Relaxed surfaces of PbTaF9 (C2/c)

Miller indices refer to the conventional cell with roughly a = 4.9 Å, b = 24.5 Å, c = 6.7 Å, beta = 126.1°. A slab's termination, or an adsorbate's site, needn't be the most stable one. Unless it was free, the lattice is the bulk crystal's, which may come from another functional.

A (010) slab (18 F, 2 Pb and 2 Ta atoms), relaxed in r2SCAN+rVV10:
22
Lattice="4.882 0 0 -0.9539 5.3807 0 0 0 25.5423" pbc="T T F"
F 4.263 3.213 7.56
F 1.63 4.858 7.56
Ta 0.505 4.036 8.754
F 0.393 0.169 8.994
F 1.571 2.521 8.994
F 4.201 3.378 10.322
F 1.691 4.693 10.322
F 0.066 0.409 11.622
F 1.898 2.281 11.622
Pb 2.946 4.036 12
F 2.441 0 12.771
F -0.477 2.69 12.771
Pb 0.982 1.345 13.542
F 2.03 3.1 13.92
F 3.862 4.972 13.92
F 2.237 0.687 15.221
F -0.273 2.003 15.221
F 2.358 2.86 16.549
F 3.535 5.211 16.549
Ta 3.423 1.345 16.788
F 2.298 0.523 17.982
F -0.334 2.167 17.982

A (010) slab (36 F, 4 Pb and 4 Ta atoms), relaxed in r2SCAN+rVV10 with the first 26 atoms held:
44
Lattice="4.882 0 0 -0.9539 5.3807 0 0 0 37.7728" pbc="T T F"
Pb 2.946 4.036 11.923
F 2.441 0 12.771
F -0.477 2.69 12.771
Pb 0.982 1.345 13.619
F 2.042 3.1 13.956
F 3.85 4.971 13.956
F 2.26 0.637 15.306
F -0.296 2.053 15.306
F 2.302 2.838 16.636
F 3.59 5.233 16.636
Ta 3.423 1.345 16.88
F 2.336 0.467 18.092
F -0.372 2.224 18.092
F 1.859 3.157 19.681
F -0.849 4.914 19.681
Ta 2.946 4.036 20.893
F 2.779 0.148 21.137
F 4.067 2.543 21.137
F 1.783 3.327 22.467
F -0.773 4.744 22.467
F 2.519 0.41 23.817
F 4.327 2.28 23.817
Pb 0.505 4.036 24.154
F 0 0 25.002
F 1.964 2.69 25.002
Pb 3.423 1.345 25.849
F 4.269 3.207 7.508
F 1.623 4.864 7.508
Ta 0.505 4.036 8.704
F 0.382 0.16 8.955
F 1.582 2.53 8.955
F 4.211 3.357 10.267
F 1.681 4.714 10.267
F 0.077 0.39 11.62
F 1.887 2.3 11.62
F -0.4 3.08 26.153
F 1.41 4.991 26.153
F 4.688 0.666 27.506
F 2.158 2.024 27.506
F -0.095 2.85 28.817
F 1.105 5.221 28.817
Ta 0.982 1.345 29.069
F 4.746 0.516 30.265
F 2.1 2.174 30.265
